Relaxed surfaces of LiRh2O4 (Pmn21)

Miller indices refer to the conventional cell with roughly a = 3.1 Å, b = 9.6 Å, c = 5.0 Å. A slab's termination, or an adsorbate's site, needn't be the most stable one. Unless it was free, the lattice is the bulk crystal's, which may come from another functional.

A (011) slab (12 Li, 48 O and 24 Rh atoms, net moment 9.7 μB), relaxed in r2SCAN with the first 32 atoms held:
84
Lattice="6.137 0 0 0 10.8129 0 0 0 27.3579" pbc="T T F"
Li 1.534 7.989 11.509
Li 4.603 7.989 11.509
O 1.534 9.983 11.652
O 4.603 9.983 11.652
Li 0 2.067 11.769
Li 3.068 2.067 11.769
O 1.534 3.147 12.389
O 4.603 3.147 12.389
O 0 7.843 12.746
O 3.068 7.843 12.746
Rh 0 4.458 12.842
Rh 3.068 4.458 12.842
Rh 0 9.878 12.946
Rh 3.068 9.878 12.946
O 0 0.992 13.454
O 3.068 0.992 13.454
O 1.534 5.547 13.455
O 4.603 5.547 13.455
Rh 1.534 2.094 14.141
Rh 4.603 2.094 14.141
Rh 1.534 7.424 14.069
Rh 4.603 7.424 14.069
O 1.534 9.448 14.201
O 4.603 9.448 14.201
O 0 3.357 14.545
O 3.068 3.357 14.545
O 0 7.267 15.308
O 3.068 7.267 15.308
Li 1.534 10.171 15.849
Li 4.603 10.171 15.849
O 1.534 1.351 15.991
O 4.603 1.351 15.991
Li 4.603 6.172 7.149
O 4.603 8.094 7.435
O 1.534 8.22 7.534
Li 0.012 10.345 7.506
Li 3.056 10.345 7.506
O 1.534 0.84 7.966
O 4.603 0.851 7.97
O 3.104 5.723 8.367
O 6.102 5.723 8.367
Rh 0 2.219 8.507
Rh 3.069 2.219 8.507
Rh 0.014 7.736 8.672
Rh 3.055 7.736 8.672
O 1.534 3.386 8.883
O 4.603 3.403 8.853
O 3.073 9.605 9.29
O 6.132 9.605 9.29
Rh 1.534 5.215 9.642
Rh 4.603 5.221 9.677
Rh 1.534 10.737 9.828
Rh 4.603 10.738 9.831
O 1.534 7.2 9.902
O 4.603 7.218 9.889
O 0.001 1.19 10.178
O 3.067 1.19 10.178
O 0.012 4.988 10.908
O 3.056 4.988 10.908
Li 0 4.246 16.092
Li 3.068 4.246 16.092
O 1.534 5.338 16.738
O 4.603 5.341 16.741
O 3.093 10.043 17.043
O 6.112 10.043 17.043
Rh 3.073 6.66 17.202
Rh 6.132 6.66 17.202
Rh 3.072 1.243 17.297
Rh 6.133 1.243 17.297
O 0 3.175 17.751
O 3.069 3.175 17.751
O 1.534 7.731 17.757
O 4.603 7.755 17.79
Rh 1.534 9.585 18.318
Rh 1.534 4.297 18.397
Rh 4.603 4.297 18.398
Rh 4.603 9.639 18.423
O 4.603 0.831 18.541
O 1.534 0.804 18.594
O 0 5.508 18.869
O 3.068 5.508 18.869
O 0.055 9.487 19.582
O 3.014 9.487 19.582
Li 1.534 10.694 20.373

A (011) slab (6 Li, 24 O and 12 Rh atoms, net moment 0.9 μB), relaxed in r2SCAN with the first 14 atoms held:
42
Lattice="3.0685 0 0 0 10.8129 0 0 0 26.817" pbc="T T F"
Li 1.534 7.989 11.509
O 1.534 9.983 11.652
Li 0 2.067 11.769
O 1.534 3.147 12.389
O 0 7.843 12.746
Rh 0 4.458 12.842
Rh 0 9.878 12.946
O 0 0.992 13.454
O 1.534 5.547 13.455
Rh 1.534 2.094 14.141
Rh 1.534 7.424 14.069
O 1.534 9.448 14.201
O 0 3.357 14.545
O 0 7.267 15.308
Li 1.534 6.276 7.219
O 1.534 8.178 7.465
Li 0 10.171 7.5
O 1.534 0.8 7.966
O 0 5.728 8.267
Rh 0 2.181 8.467
Rh 0 7.745 8.729
O 1.534 3.377 8.777
O 0 9.593 9.339
Rh 1.534 5.177 9.639
Rh 1.534 10.734 9.831
O 1.534 7.165 9.923
O 0 1.191 10.165
O 0 4.944 10.881
Li 1.534 10.164 15.864
O 1.534 1.373 15.997
Li 0 4.27 16.083
O 1.534 5.359 16.743
O 0 10.077 17.075
Rh 0 6.688 17.194
Rh 0 1.266 17.3
O 0 3.208 17.735
O 1.534 7.783 17.739
Rh 1.534 4.323 18.403
Rh 1.534 9.634 18.428
O 1.534 0.834 18.52
O 0 5.538 18.853
O 0 9.382 19.561

A (001) slab (6 Li, 24 O and 12 Rh atoms, net moment 4.9 μB), relaxed in r2SCAN with the first 18 atoms held:
42
Lattice="3.0685 0 0 0 9.6608 0 0 0 28.5285" pbc="T T F"
O 0 2.032 11.636
O 1.534 4.478 11.645
O 0 6.848 12.043
O 1.534 9.251 12.027
Rh 1.534 5.88 13.037
Rh 0 8.576 13.136
Li 0 2.126 13.433
O 0 5.183 14.073
O 1.534 7.629 14.064
O 0 0.41 14.455
O 1.534 2.813 14.471
Rh 0 3.781 15.465
Rh 1.534 1.085 15.564
Li 1.534 7.534 15.861
O 0 2.032 16.493
O 1.534 4.478 16.502
O 0 6.848 16.9
O 1.534 9.251 16.884
O 0 6.92 7.326
O 1.534 9.622 7.496
Rh 1.534 6.017 8.279
Rh 0 8.695 8.289
Li 0 1.843 8.453
O 0 5.144 9.165
O 1.534 7.712 9.212
O 1.534 2.78 9.538
O 0 0.378 9.717
Rh 0 3.771 10.58
Rh 1.534 1.095 10.745
Li 1.534 7.548 11.019
Rh 1.534 5.915 17.872
Rh 0 8.57 18.013
Li 0 2.13 18.281
O 0 5.313 19.042
O 1.534 7.631 19.006
O 0 0.419 19.29
O 1.534 2.793 19.335
Rh 0 3.789 20.35
Li 1.534 6.266 20.348
Rh 1.534 1.133 20.365
O 1.534 4.622 21.24
O 0 2.013 21.315

A (021) slab (8 Li, 32 O and 16 Rh atoms, net moment 2.6 μB), relaxed in r2SCAN with the first 27 atoms held:
56
Lattice="3.0685 0 0 0 13.6998 0 0 0 28.9426" pbc="T T F"
O 0 4.373 11.498
O 0 11.534 11.727
Rh 0 9.545 11.856
O 0 0.423 12.013
Rh 1.534 12.796 12.03
O 0 7.551 12.31
Li 0 1.763 13.213
O 1.534 9.535 13.182
O 1.534 2.984 13.459
Rh 0 4.371 13.473
O 1.534 5.598 13.71
Rh 1.534 7.573 13.698
O 1.534 12.678 14.02
Li 1.534 10.742 14.516
O 0 7.816 14.923
O 0 1.278 15.152
Rh 0 12.988 15.281
O 0 3.866 15.438
Rh 1.534 2.54 15.455
O 0 10.995 15.735
Li 0 5.207 16.638
O 1.534 12.978 16.607
O 1.534 6.427 16.884
Rh 0 7.815 16.898
O 1.534 9.041 17.135
Rh 1.534 11.017 17.123
O 1.534 2.422 17.445
O 1.534 5.984 7.245
Li 1.534 4.13 7.64
Rh 0 6.235 8.45
O 0 8.162 8.406
O 0 10.601 8.618
Rh 1.534 9.383 8.659
O 0 4.184 8.805
Li 0 12.051 9.719
O 1.534 6.152 9.787
O 1.534 13.284 10.037
Rh 0 1.003 10.137
O 1.534 2.218 10.08
Rh 1.534 4.183 10.254
O 1.534 9.179 10.605
Li 1.534 7.282 11.145
Li 1.534 0.465 17.968
O 0 11.384 18.332
O 0 4.691 18.481
Rh 0 2.715 18.716
Rh 1.534 5.935 18.791
O 0 7.28 18.902
O 0 0.748 19.152
Li 0 8.869 19.822
O 1.534 2.698 20.01
O 1.534 9.995 20.281
Rh 0 11.296 20.264
O 1.534 12.499 20.54
Rh 1.534 0.761 20.576
O 0 0.895 21.732

A (012) slab (10 Li, 40 O and 20 Rh atoms, net moment 3.9 μB), relaxed in r2SCAN with the first 33 atoms held:
70
Lattice="3.0685 0 0 0 19.9226 0 0 0 28.3471" pbc="T T F"
O 0 16.947 11.737
O 0 5.273 11.757
Rh 1.534 11.032 11.847
Li 0 2.153 11.88
O 1.534 14.551 11.928
Rh 0 18.889 12.375
O 0 12.177 12.516
O 1.534 3.072 12.72
Li 1.534 7.99 12.917
Rh 1.534 16.25 12.937
O 0 0.737 13.291
Rh 0 4.253 13.448
O 1.534 9.904 13.49
O 1.534 18.197 13.507
O 0 7.577 14.092
O 0 15.827 14.112
Rh 1.534 1.662 14.202
Li 0 12.706 14.235
O 1.534 5.182 14.284
Rh 0 9.52 14.731
O 0 2.807 14.871
O 1.534 13.625 15.076
Rh 1.534 6.881 15.292
Li 1.534 18.543 15.272
O 0 11.29 15.646
O 1.534 0.535 15.845
Rh 0 14.807 15.803
O 1.534 8.827 15.862
O 0 18.131 16.447
O 0 6.457 16.467
Li 0 3.337 16.591
Rh 1.534 12.216 16.557
O 1.534 15.735 16.639
Li 0 0.649 7.522
O 1.534 1.738 7.922
Li 1.534 7.159 8.351
Rh 0 3.031 8.736
O 1.534 8.981 8.936
O 0 19.21 8.918
O 1.534 4.118 9.318
O 0 6.468 9.3
Li 0 11.236 9.516
Rh 1.534 0.484 9.586
Li 1.534 17.968 9.938
O 0 1.671 10.137
Rh 0 8.376 10.096
O 1.534 12.398 10.267
Rh 1.534 5.699 10.554
O 0 10.082 11.034
O 1.534 7.608 11.179
Rh 0 13.578 11.172
O 1.534 19.354 11.23
Rh 0 0.127 17.096
O 0 13.348 17.189
O 1.534 4.258 17.449
Li 1.534 9.11 17.628
Rh 1.534 17.406 17.668
O 0 1.929 17.952
O 1.534 11.027 18.14
Rh 0 5.458 18.178
O 1.534 19.355 18.182
O 0 16.93 18.731
Rh 1.534 2.88 18.84
O 0 8.771 18.808
O 1.534 6.408 18.955
Rh 0 10.633 19.371
O 0 3.968 19.542
Rh 1.534 8.047 20.06
O 1.534 10.015 20.506
O 0 7.563 21.107

A (011) slab (8 Li, 32 O and 16 Rh atoms), relaxed in RPBE with the first 22 atoms held:
56
Lattice="6.2282 0 0 0 11.029 0 0 0 23.1958" pbc="T T F"
O 1.557 7.391 9.928
O 4.671 7.391 9.928
Rh 1.557 10.947 9.882
Rh 4.671 10.947 9.882
O 0 1.207 10.265
O 3.114 1.207 10.265
O 0 5.153 11.044
O 3.114 5.153 11.044
Li 1.557 8.172 11.598
Li 4.671 8.172 11.598
O 1.557 10.195 11.776
O 4.671 10.195 11.776
Li 0 2.082 11.887
Li 3.114 2.082 11.887
O 1.557 3.204 12.532
O 4.671 3.204 12.532
O 0 8.021 12.883
O 3.114 8.021 12.883
Rh 0 4.55 12.959
Rh 3.114 4.55 12.959
Rh 0 10.079 13.093
Rh 3.114 10.079 13.093
Li 4.671 6.292 7.196
O 4.671 8.226 7.418
O 1.557 8.33 7.517
Li 0.002 10.686 7.546
Li 3.112 10.686 7.546
O 1.557 0.901 8.019
O 4.671 0.9 8.017
O 3.148 5.866 8.443
O 6.195 5.866 8.443
Rh 0.001 2.311 8.588
Rh 3.113 2.311 8.588
Rh 0.019 7.907 8.68
Rh 3.096 7.907 8.68
O 1.557 3.507 8.9
O 4.671 3.513 8.891
O 3.118 9.816 9.292
O 6.224 9.816 9.292
Rh 1.557 5.355 9.735
Rh 4.671 5.358 9.773
O 1.557 5.643 13.534
O 3.115 1.011 13.572
O 6.228 1.011 13.572
O 4.671 5.667 13.569
Rh 1.557 7.523 14.15
Rh 1.557 2.152 14.216
Rh 4.671 2.152 14.216
Rh 4.671 7.58 14.256
O 4.671 9.608 14.321
O 1.557 9.588 14.399
O 0 3.372 14.674
O 3.114 3.372 14.674
O 0.053 7.389 15.436
O 3.062 7.389 15.436
Li 1.557 8.506 16.279

A (011) slab (8 Li, 32 O and 16 Rh atoms), relaxed in RPBE with the first 35 atoms held:
56
Lattice="6.2282 0 0 0 11.029 0 0 0 23.1958" pbc="T T F"
Li 4.671 6.292 5.946
O 4.671 8.226 6.168
O 1.557 8.33 6.267
Li 0.002 10.686 6.296
Li 3.112 10.686 6.296
O 1.557 0.901 6.769
O 4.671 0.9 6.767
O 3.148 5.866 7.193
O 6.195 5.866 7.193
Rh 0.001 2.311 7.338
Rh 3.113 2.311 7.338
Rh 0.019 7.907 7.43
Rh 3.096 7.907 7.43
O 1.557 3.507 7.65
O 4.671 3.513 7.641
O 3.118 9.816 8.042
O 6.224 9.816 8.042
Rh 1.557 5.355 8.485
Rh 4.671 5.358 8.523
Rh 1.557 10.947 8.632
Rh 4.671 10.947 8.632
O 1.557 7.391 8.678
O 4.671 7.391 8.678
O 0 1.207 9.015
O 3.114 1.207 9.015
O 0 5.153 9.794
O 3.114 5.153 9.794
Li 1.557 8.172 10.348
Li 4.671 8.172 10.348
O 1.557 10.195 10.526
O 4.671 10.195 10.526
Li 0 2.082 10.637
Li 3.114 2.082 10.637
O 1.557 3.204 11.282
O 4.671 3.204 11.282
O 0.002 8.051 11.619
O 3.112 8.051 11.619
Rh 3.124 4.556 11.698
Rh 6.219 4.556 11.698
Rh 3.121 10.079 11.866
Rh 6.221 10.079 11.866
O 3.131 1.039 12.322
O 6.211 1.039 12.322
O 4.671 5.676 12.254
O 1.557 5.645 12.354
Rh 1.557 2.154 12.97
Rh 4.671 2.185 13.001
Rh 4.671 7.536 12.971
Rh 1.557 7.586 12.968
O 1.557 9.606 13.09
O 4.671 9.57 13.089
O 0.044 3.448 13.496
O 3.07 3.448 13.496
Li 1.557 4.793 14.141
O 0.008 7.225 14.116
O 3.106 7.225 14.116

A (011) slab with O added as an adsorbate (8 Li, 33 O and 16 Rh atoms), relaxed in RPBE with the first 31 atoms held:
57
Lattice="6.2282 0 0 0 11.029 0 0 0 23.1958" pbc="T T F"
Li 1.557 8.506 5.666
O 0.053 7.389 6.51
O 3.062 7.389 6.51
O 0 3.372 7.272
O 3.114 3.372 7.272
O 1.557 9.588 7.547
O 4.671 9.608 7.625
Rh 1.557 2.152 7.73
Rh 4.671 2.152 7.73
Rh 4.671 7.58 7.69
Rh 1.557 7.523 7.796
O 3.115 1.011 8.374
O 6.228 1.011 8.374
O 1.557 5.643 8.412
O 4.671 5.667 8.377
Rh 0 10.079 8.853
Rh 3.114 10.079 8.853
Rh 0 4.55 8.987
Rh 3.114 4.55 8.987
O 0 8.021 9.063
O 3.114 8.021 9.063
O 1.557 3.204 9.414
O 4.671 3.204 9.414
Li 0 2.082 10.058
Li 3.114 2.082 10.058
O 1.557 10.195 10.17
O 4.671 10.195 10.17
Li 1.557 8.172 10.348
Li 4.671 8.172 10.348
O 0 5.153 10.902
O 3.114 5.153 10.902
O 3.11 1.202 11.66
O 6.227 1.228 11.725
O 1.561 7.352 11.984
O 4.675 7.368 12.018
Rh 1.55 10.968 12.035
Rh 4.673 10.973 12.031
Rh 1.551 5.346 12.207
Rh 4.679 5.351 12.173
O 3.119 9.805 12.583
O 6.221 9.835 12.628
O 1.533 3.436 12.878
O 4.684 3.443 12.867
Rh 0.023 7.91 13.239
Rh 3.099 7.902 13.235
Rh 3.11 2.272 13.338
Rh 6.224 2.382 13.515
O 3.151 5.856 13.5
O 6.199 5.865 13.493
O 1.57 0.898 13.899
O 4.652 0.898 13.887
O 1.568 8.378 14.39
Li 3.081 10.519 14.396
Li 6.224 10.666 14.418
O 4.67 8.245 14.495
Li 4.692 6.288 14.796
O 6.187 2.796 15.246

A (011) slab with O added as an adsorbate (8 Li, 33 O and 16 Rh atoms), relaxed in RPBE with the first 35 atoms held:
57
Lattice="6.2282 0 0 0 11.029 0 0 0 23.1958" pbc="T T F"
Li 4.671 6.292 5.946
O 4.671 8.226 6.168
O 1.557 8.33 6.267
Li 0.002 10.686 6.296
Li 3.112 10.686 6.296
O 1.557 0.901 6.769
O 4.671 0.9 6.767
O 3.148 5.866 7.193
O 6.195 5.866 7.193
Rh 0.001 2.311 7.338
Rh 3.113 2.311 7.338
Rh 0.019 7.907 7.43
Rh 3.096 7.907 7.43
O 1.557 3.507 7.65
O 4.671 3.513 7.641
O 3.118 9.816 8.042
O 6.224 9.816 8.042
Rh 1.557 5.355 8.485
Rh 4.671 5.358 8.523
Rh 1.557 10.947 8.632
Rh 4.671 10.947 8.632
O 1.557 7.391 8.678
O 4.671 7.391 8.678
O 0 1.207 9.015
O 3.114 1.207 9.015
O 0 5.153 9.794
O 3.114 5.153 9.794
Li 1.557 8.172 10.348
Li 4.671 8.172 10.348
O 1.557 10.195 10.526
O 4.671 10.195 10.526
Li 0 2.082 10.637
Li 3.114 2.082 10.637
O 1.557 3.204 11.282
O 4.671 3.204 11.282
O 3.117 8.059 11.614
O 6.225 8.059 11.614
Rh 0.003 4.536 11.685
Rh 3.111 4.536 11.685
Rh 0 10.082 11.872
Rh 3.114 10.082 11.872
O 4.671 5.674 12.232
O 1.557 5.633 12.337
O 0.015 1.049 12.365
O 3.099 1.049 12.365
Rh 4.671 2.206 13.005
Rh 4.671 7.523 12.965
Rh 1.557 7.577 12.958
Rh 1.557 2.086 13.149
O 1.557 9.585 13.08
O 4.671 9.56 13.086
O 0.045 3.464 13.471
O 3.069 3.464 13.471
O 0.01 7.203 14.102
O 3.105 7.203 14.102
Li 1.557 4.858 14.205
O 1.557 1.48 14.811

A (011) slab with Cl added as an adsorbate (1 Cl, 8 Li, 32 O and 16 Rh atoms), relaxed in RPBE with the first 31 atoms held:
57
Lattice="6.2282 0 0 0 11.029 0 0 0 23.1958" pbc="T T F"
Li 1.557 8.506 5.666
O 0.053 7.389 6.51
O 3.062 7.389 6.51
O 0 3.372 7.272
O 3.114 3.372 7.272
O 1.557 9.588 7.547
O 4.671 9.608 7.625
Rh 1.557 2.152 7.73
Rh 4.671 2.152 7.73
Rh 4.671 7.58 7.69
Rh 1.557 7.523 7.796
O 3.115 1.011 8.374
O 6.228 1.011 8.374
O 1.557 5.643 8.412
O 4.671 5.667 8.377
Rh 0 10.079 8.853
Rh 3.114 10.079 8.853
Rh 0 4.55 8.987
Rh 3.114 4.55 8.987
O 0 8.021 9.063
O 3.114 8.021 9.063
O 1.557 3.204 9.414
O 4.671 3.204 9.414
Li 0 2.082 10.058
Li 3.114 2.082 10.058
O 1.557 10.195 10.17
O 4.671 10.195 10.17
Li 1.557 8.172 10.348
Li 4.671 8.172 10.348
O 0 5.153 10.902
O 3.114 5.153 10.902
O 0.018 1.18 11.664
O 3.112 1.216 11.692
O 1.542 7.364 11.998
O 4.664 7.374 12.031
Rh 4.678 10.951 12.049
Rh 4.669 5.344 12.149
Rh 1.571 10.949 12.064
Rh 1.557 5.34 12.189
O 4.706 3.416 12.72
O 3.131 9.824 12.695
O 6.222 9.804 12.687
O 1.585 3.456 12.858
Rh 0.037 2.309 13.301
Rh 0.003 7.866 13.281
Rh 3.091 7.876 13.267
Rh 3.168 2.344 13.424
O 3.127 5.843 13.443
O 6.19 5.821 13.471
O 1.582 0.949 13.932
O 4.703 0.943 13.891
O 1.55 8.284 14.429
Li 0.052 10.747 14.408
Li 3.121 10.783 14.424
O 4.657 8.066 14.523
Li 4.502 5.925 14.861
Cl 3.443 3.391 15.551

A (011) slab with Cl added as an adsorbate (1 Cl, 8 Li, 32 O and 16 Rh atoms), relaxed in RPBE with the first 35 atoms held:
57
Lattice="6.2282 0 0 0 11.029 0 0 0 23.1958" pbc="T T F"
Li 4.671 6.292 5.946
O 4.671 8.226 6.168
O 1.557 8.33 6.267
Li 0.002 10.686 6.296
Li 3.112 10.686 6.296
O 1.557 0.901 6.769
O 4.671 0.9 6.767
O 3.148 5.866 7.193
O 6.195 5.866 7.193
Rh 0.001 2.311 7.338
Rh 3.113 2.311 7.338
Rh 0.019 7.907 7.43
Rh 3.096 7.907 7.43
O 1.557 3.507 7.65
O 4.671 3.513 7.641
O 3.118 9.816 8.042
O 6.224 9.816 8.042
Rh 1.557 5.355 8.485
Rh 4.671 5.358 8.523
Rh 1.557 10.947 8.632
Rh 4.671 10.947 8.632
O 1.557 7.391 8.678
O 4.671 7.391 8.678
O 0 1.207 9.015
O 3.114 1.207 9.015
O 0 5.153 9.794
O 3.114 5.153 9.794
Li 1.557 8.172 10.348
Li 4.671 8.172 10.348
O 1.557 10.195 10.526
O 4.671 10.195 10.526
Li 0 2.082 10.637
Li 3.114 2.082 10.637
O 1.557 3.204 11.282
O 4.671 3.204 11.282
O 3.114 8.051 11.621
O 6.226 8.058 11.61
Rh 3.109 4.545 11.683
Rh 0.01 4.554 11.698
Rh 3.111 10.082 11.879
Rh 6.227 10.089 11.878
O 0.012 1.044 12.331
O 1.561 5.664 12.27
O 4.672 5.673 12.259
O 3.101 1.035 12.371
Rh 4.678 2.179 12.99
Rh 1.538 7.545 12.957
Rh 4.686 7.54 12.959
Rh 1.554 2.159 13.094
O 1.559 9.558 13.075
O 4.666 9.566 13.082
O 0.003 3.415 13.404
O 3.119 3.488 13.486
O 3.112 7.118 14.119
O 0 7.257 14.101
Li 3.065 5.216 14.431
Cl 1.523 1.263 15.207

A (011) slab with Cl added as an adsorbate (1 Cl, 8 Li, 32 O and 16 Rh atoms), relaxed in RPBE with the first 31 atoms held:
57
Lattice="6.2282 0 0 0 11.029 0 0 0 23.1958" pbc="T T F"
Li 1.557 8.506 5.666
O 0.053 7.389 6.51
O 3.062 7.389 6.51
O 0 3.372 7.272
O 3.114 3.372 7.272
O 1.557 9.588 7.547
O 4.671 9.608 7.625
Rh 1.557 2.152 7.73
Rh 4.671 2.152 7.73
Rh 4.671 7.58 7.69
Rh 1.557 7.523 7.796
O 3.115 1.011 8.374
O 6.228 1.011 8.374
O 1.557 5.643 8.412
O 4.671 5.667 8.377
Rh 0 10.079 8.853
Rh 3.114 10.079 8.853
Rh 0 4.55 8.987
Rh 3.114 4.55 8.987
O 0 8.021 9.063
O 3.114 8.021 9.063
O 1.557 3.204 9.414
O 4.671 3.204 9.414
Li 0 2.082 10.058
Li 3.114 2.082 10.058
O 1.557 10.195 10.17
O 4.671 10.195 10.17
Li 1.557 8.172 10.348
Li 4.671 8.172 10.348
O 0 5.153 10.902
O 3.114 5.153 10.902
O 0.002 1.185 11.67
O 3.113 1.179 11.661
O 1.553 7.37 11.976
O 4.676 7.39 12.01
Rh 1.558 10.925 12.06
Rh 4.67 10.929 12.059
Rh 1.556 5.352 12.208
Rh 4.672 5.359 12.174
O 3.119 9.8 12.605
O 6.223 9.81 12.632
O 1.557 3.475 12.947
O 4.672 3.498 12.996
Rh 0.021 7.918 13.238
Rh 3.093 7.924 13.231
Rh 0.001 2.284 13.328
Rh 3.114 2.288 13.316
O 3.147 5.884 13.485
O 6.195 5.878 13.489
O 1.566 0.986 13.808
O 4.663 1.005 13.795
O 1.566 8.35 14.394
O 4.66 8.237 14.498
Li 4.675 6.326 14.826
Li 4.832 10.138 15.011
Li 1.395 10.295 15.011
Cl 6.2 10.713 16.68

A (011) slab (8 Li, 32 O and 16 Rh atoms), relaxed in RPBE with the first 35 atoms held:
56
Lattice="6.2282 0 0 0 11.029 0 0 0 23.1958" pbc="T T F"
Li 4.671 6.292 5.946
O 4.671 8.226 6.168
O 1.557 8.33 6.267
Li 0.002 10.686 6.296
Li 3.112 10.686 6.296
O 1.557 0.901 6.769
O 4.671 0.9 6.767
O 3.148 5.866 7.193
O 6.195 5.866 7.193
Rh 0.001 2.311 7.338
Rh 3.113 2.311 7.338
Rh 0.019 7.907 7.43
Rh 3.096 7.907 7.43
O 1.557 3.507 7.65
O 4.671 3.513 7.641
O 3.118 9.816 8.042
O 6.224 9.816 8.042
Rh 1.557 5.355 8.485
Rh 4.671 5.358 8.523
Rh 1.557 10.947 8.632
Rh 4.671 10.947 8.632
O 1.557 7.391 8.678
O 4.671 7.391 8.678
O 0 1.207 9.015
O 3.114 1.207 9.015
O 0 5.153 9.794
O 3.114 5.153 9.794
Li 1.557 8.172 10.348
Li 4.671 8.172 10.348
O 1.557 10.195 10.526
O 4.671 10.195 10.526
Li 0 2.082 10.637
Li 3.114 2.082 10.637
O 1.557 3.204 11.282
O 4.671 3.204 11.282
O 3.113 8.05 11.626
O 0 8.056 11.61
Rh 3.114 4.547 11.687
Rh 0.002 4.567 11.712
Rh 3.114 10.077 11.87
Rh 6.227 10.081 11.868
O 6.227 1.048 12.297
O 1.564 5.66 12.312
O 4.666 5.665 12.295
O 3.114 1.027 12.369
Rh 1.548 2.176 12.987
Rh 4.679 2.177 12.987
Rh 1.539 7.56 12.965
Rh 4.689 7.556 12.965
O 1.559 9.585 13.089
O 4.668 9.582 13.09
O 0 3.405 13.442
O 3.113 3.467 13.507
O 3.114 7.158 14.14
O 0 7.281 14.115
Li 3.052 5.263 14.308

A (011) slab (8 Li, 32 O and 16 Rh atoms), relaxed in RPBE with the first 31 atoms held:
56
Lattice="6.2282 0 0 0 11.029 0 0 0 23.1958" pbc="T T F"
Li 1.557 8.506 5.666
O 0.053 7.389 6.51
O 3.062 7.389 6.51
O 0 3.372 7.272
O 3.114 3.372 7.272
O 1.557 9.588 7.547
O 4.671 9.608 7.625
Rh 1.557 2.152 7.73
Rh 4.671 2.152 7.73
Rh 4.671 7.58 7.69
Rh 1.557 7.523 7.796
O 3.115 1.011 8.374
O 6.228 1.011 8.374
O 1.557 5.643 8.412
O 4.671 5.667 8.377
Rh 0 10.079 8.853
Rh 3.114 10.079 8.853
Rh 0 4.55 8.987
Rh 3.114 4.55 8.987
O 0 8.021 9.063
O 3.114 8.021 9.063
O 1.557 3.204 9.414
O 4.671 3.204 9.414
Li 0 2.082 10.058
Li 3.114 2.082 10.058
O 1.557 10.195 10.17
O 4.671 10.195 10.17
Li 1.557 8.172 10.348
Li 4.671 8.172 10.348
O 0 5.153 10.902
O 3.114 5.153 10.902
O 0 1.211 11.679
O 3.114 1.211 11.679
O 1.557 7.375 11.981
O 4.671 7.396 12.017
Rh 1.557 10.958 12.034
Rh 4.671 10.965 12.035
Rh 1.557 5.354 12.21
Rh 4.671 5.359 12.174
O 3.118 9.824 12.614
O 6.224 9.823 12.612
O 1.557 3.507 13.054
O 4.671 3.515 13.06
Rh 0.021 7.918 13.239
Rh 3.092 7.918 13.24
Rh 0.001 2.309 13.359
Rh 3.113 2.309 13.359
O 3.147 5.878 13.5
O 6.195 5.878 13.5
O 1.557 0.897 13.908
O 4.671 0.899 13.912
O 1.556 8.359 14.397
Li 3.116 10.66 14.376
Li 6.227 10.657 14.375
O 4.671 8.258 14.503
Li 4.672 6.324 14.743
